Relaxed structures: CoAlGe

In CoAlGe, one Ge atom in 8 was replaced by Si, Sn or Pb. All runs used one cell of 24 atoms, in which the atoms and the lattice relaxed.

CoAlGe (P4/nmm), spin-polarized, relaxed in r2SCAN:
{"group": "P4/nmm", "origin": 2, "cell": {"a": 3.924, "c": 5.481}, "sites": [["Al", "2c", 0.25, 0.25, 0.273], ["Co", "2a", 0.25, 0.75, 0], ["Ge", "2c", 0.25, 0.25, 0.7352]]}

CoAlGe (P4/nmm), spin-polarized, relaxed in r2SCAN+rVV10:
{"group": "P4/nmm", "origin": 2, "cell": {"a": 3.91, "c": 5.476}, "sites": [["Al", "2c", 0.25, 0.25, 0.2737], ["Co", "2a", 0.25, 0.75, 0], ["Ge", "2c", 0.25, 0.25, 0.735]]}

CoAlGe (P4/nmm), spin-polarized, relaxed in HSE06:
{"group": "P4/nmm", "origin": 2, "cell": {"a": 3.949, "c": 5.438}, "sites": [["Al", "2c", 0.25, 0.25, 0.2709], ["Co", "2a", 0.25, 0.75, 0], ["Ge", "2c", 0.25, 0.25, 0.7373]]}

Si substituting for Ge in CoAlGe (P4/nmm), 1 in 8, spin-polarized, relaxed in r2SCAN:
{"group": "I4mm", "cell": {"a": 7.822, "c": 10.948}, "sites": [["Al", "2a", 0, 0, 0.1433], ["Al", "2a", 0, 0, 0.6366], ["Al", "4b", 0, 0.5, 0.1361], ["Al", "8c", 0.2481, 0.2481, 0.3624], ["Co", "8d", 0, 0.248, 0.4984], ["Co", "8d", 0, 0.2498, 0.9998], ["Ge", "2a", 0, 0, 0.8675], ["Ge", "4b", 0, 0.5, 0.3669], ["Ge", "8c", 0.2497, 0.2497, 0.132], ["Si", "2a", 0, 0, 0.3765]]}

Si substituting for Ge in CoAlGe (P4/nmm), 1 in 8, spin-polarized, relaxed in PBEsol:
{"group": "I4mm", "cell": {"a": 7.748, "c": 11.003}, "sites": [["Al", "2a", 0, 0, 0.1455], ["Al", "2a", 0, 0, 0.6384], ["Al", "4b", 0, 0.5, 0.1378], ["Al", "8c", 0.248, 0.248, 0.3605], ["Co", "8d", 0, 0.2483, 0.4983], ["Co", "8d", 0, 0.2496, 0.9999], ["Ge", "2a", 0, 0, 0.8667], ["Ge", "4b", 0, 0.5, 0.3663], ["Ge", "8c", 0.2498, 0.2498, 0.1326], ["Si", "2a", 0, 0, 0.3759]]}

Si substituting for Ge in CoAlGe (P4/nmm), 1 in 8, spin-polarized, relaxed in r2SCAN+rVV10:
{"group": "I4mm", "cell": {"a": 7.796, "c": 10.937}, "sites": [["Al", "2a", 0, 0, 0.1065], ["Al", "2a", 0, 0, 0.613], ["Al", "4b", 0, 0.5, 0.1136], ["Al", "8c", 0.2481, 0.2481, 0.888], ["Co", "8d", 0, 0.2481, 0.7516], ["Co", "8d", 0, 0.2498, 0.2502], ["Ge", "2a", 0, 0, 0.3827], ["Ge", "4b", 0, 0.5, 0.3831], ["Ge", "8c", 0.2498, 0.2498, 0.1179], ["Si", "2a", 0, 0, 0.8737]]}

Si substituting for Ge in CoAlGe (P4/nmm), 1 in 8, spin-polarized, relaxed in HSE06:
{"group": "I4mm", "cell": {"a": 7.873, "c": 10.859}, "sites": [["Al", "2a", 0, 0, 0.1077], ["Al", "2a", 0, 0, 0.6142], ["Al", "4b", 0, 0.5, 0.1151], ["Al", "8c", 0.2482, 0.2482, 0.8866], ["Co", "8d", 0, 0.2478, 0.7517], ["Co", "8d", 0, 0.2498, 0.2501], ["Ge", "2a", 0, 0, 0.3813], ["Ge", "4b", 0, 0.5, 0.382], ["Ge", "8c", 0.2499, 0.2499, 0.1192], ["Si", "2a", 0, 0, 0.8726]]}

Sn substituting for Ge in CoAlGe (P4/nmm), 1 in 8, spin-polarized, relaxed in r2SCAN:
{"group": "I4mm", "cell": {"a": 7.911, "c": 11.039}, "sites": [["Al", "2a", 0, 0, 0.1221], ["Al", "2a", 0, 0, 0.6346], ["Al", "4b", 0, 0.5, 0.1385], ["Al", "8c", 0.246, 0.246, 0.8654], ["Co", "8d", 0, 0.2518, 0.9993], ["Co", "8d", 0, 0.2552, 0.5034], ["Ge", "2a", 0, 0, 0.867], ["Ge", "4b", 0, 0.5, 0.3684], ["Ge", "8c", 0.2499, 0.2499, 0.1329], ["Sn", "2a", 0, 0, 0.358]]}

Sn substituting for Ge in CoAlGe (P4/nmm), 1 in 8, spin-polarized, relaxed in PBEsol:
{"group": "I4mm", "cell": {"a": 7.834, "c": 11.087}, "sites": [["Al", "2a", 0, 0, 0.1236], ["Al", "2a", 0, 0, 0.6362], ["Al", "4b", 0, 0.5, 0.1401], ["Al", "8c", 0.2458, 0.2458, 0.8638], ["Co", "8d", 0, 0.2517, 0.9994], ["Co", "8d", 0, 0.2551, 0.5034], ["Ge", "2a", 0, 0, 0.8664], ["Ge", "4b", 0, 0.5, 0.3678], ["Ge", "8c", 0.2499, 0.2499, 0.1337], ["Sn", "2a", 0, 0, 0.357]]}

Sn substituting for Ge in CoAlGe (P4/nmm), 1 in 8, spin-polarized, relaxed in r2SCAN+rVV10:
{"group": "I4mm", "cell": {"a": 7.883, "c": 11.026}, "sites": [["Al", "2a", 0, 0, 0.1276], ["Al", "2a", 0, 0, 0.615], ["Al", "4b", 0, 0.5, 0.1111], ["Al", "8c", 0.246, 0.246, 0.3849], ["Co", "8d", 0, 0.2518, 0.2506], ["Co", "8d", 0, 0.2551, 0.7466], ["Ge", "2a", 0, 0, 0.383], ["Ge", "4b", 0, 0.5, 0.3817], ["Ge", "8c", 0.2499, 0.2499, 0.117], ["Sn", "2a", 0, 0, 0.8921]]}

Sn substituting for Ge in CoAlGe (P4/nmm), 1 in 8, spin-polarized, relaxed in HSE06:
{"group": "I4mm", "cell": {"a": 7.96, "c": 10.952}, "sites": [["Al", "2a", 0, 0, 0.1289], ["Al", "2a", 0, 0, 0.616], ["Al", "4b", 0, 0.5, 0.1126], ["Al", "8c", 0.2461, 0.2461, 0.3836], ["Co", "8d", 0, 0.2515, 0.2507], ["Co", "8d", 0, 0.2549, 0.7466], ["Ge", "2a", 0, 0, 0.3822], ["Ge", "4b", 0, 0.5, 0.3803], ["Ge", "8c", 0.2499, 0.2499, 0.1181], ["Sn", "2a", 0, 0, 0.8911]]}

Pb substituting for Ge in CoAlGe (P4/nmm), 1 in 8, spin-polarized, relaxed in r2SCAN:
{"group": "I4mm", "cell": {"a": 7.933, "c": 11.07}, "sites": [["Al", "2a", 0, 0, 0.1343], ["Al", "2a", 0, 0, 0.6157], ["Al", "4b", 0, 0.5, 0.1108], ["Al", "8c", 0.2444, 0.2444, 0.3836], ["Co", "8d", 0, 0.2526, 0.2506], ["Co", "8d", 0, 0.2564, 0.745], ["Ge", "2a", 0, 0, 0.3835], ["Ge", "4b", 0, 0.5, 0.381], ["Ge", "8c", 0.2499, 0.2499, 0.6168], ["Pb", "2a", 0, 0, 0.899]]}

Pb substituting for Ge in CoAlGe (P4/nmm), 1 in 8, spin-polarized, relaxed in PBEsol:
{"group": "I4mm", "cell": {"a": 7.856, "c": 11.118}, "sites": [["Al", "2a", 0, 0, 0.117], ["Al", "2a", 0, 0, 0.6358], ["Al", "4b", 0, 0.5, 0.1408], ["Al", "8c", 0.2442, 0.2442, 0.8647], ["Co", "8d", 0, 0.2527, 0.9993], ["Co", "8d", 0, 0.2561, 0.5052], ["Ge", "2a", 0, 0, 0.866], ["Ge", "4b", 0, 0.5, 0.3684], ["Ge", "8c", 0.25, 0.25, 0.634], ["Pb", "2a", 0, 0, 0.3501]]}

Pb substituting for Ge in CoAlGe (P4/nmm), 1 in 8, spin-polarized, relaxed in r2SCAN+rVV10:
{"group": "I4mm", "cell": {"a": 7.904, "c": 11.056}, "sites": [["Al", "2a", 0, 0, 0.1339], ["Al", "2a", 0, 0, 0.6153], ["Al", "4b", 0, 0.5, 0.1105], ["Al", "8c", 0.2443, 0.2443, 0.3841], ["Co", "8d", 0, 0.2526, 0.2506], ["Co", "8d", 0, 0.2562, 0.745], ["Ge", "2a", 0, 0, 0.3834], ["Ge", "4b", 0, 0.5, 0.3811], ["Ge", "8c", 0.2499, 0.2499, 0.6167], ["Pb", "2a", 0, 0, 0.899]]}

Pb substituting for Ge in CoAlGe (P4/nmm), 1 in 8, spin-polarized, relaxed in HSE06:
{"group": "I4mm", "cell": {"a": 7.982, "c": 10.983}, "sites": [["Al", "2a", 0, 0, 0.1351], ["Al", "2a", 0, 0, 0.6163], ["Al", "4b", 0, 0.5, 0.1118], ["Al", "8c", 0.2445, 0.2445, 0.3827], ["Co", "8d", 0, 0.2521, 0.2507], ["Co", "8d", 0, 0.2561, 0.745], ["Ge", "2a", 0, 0, 0.3829], ["Ge", "4b", 0, 0.5, 0.3797], ["Ge", "8c", 0.25, 0.25, 0.1178], ["Pb", "2a", 0, 0, 0.8978]]}
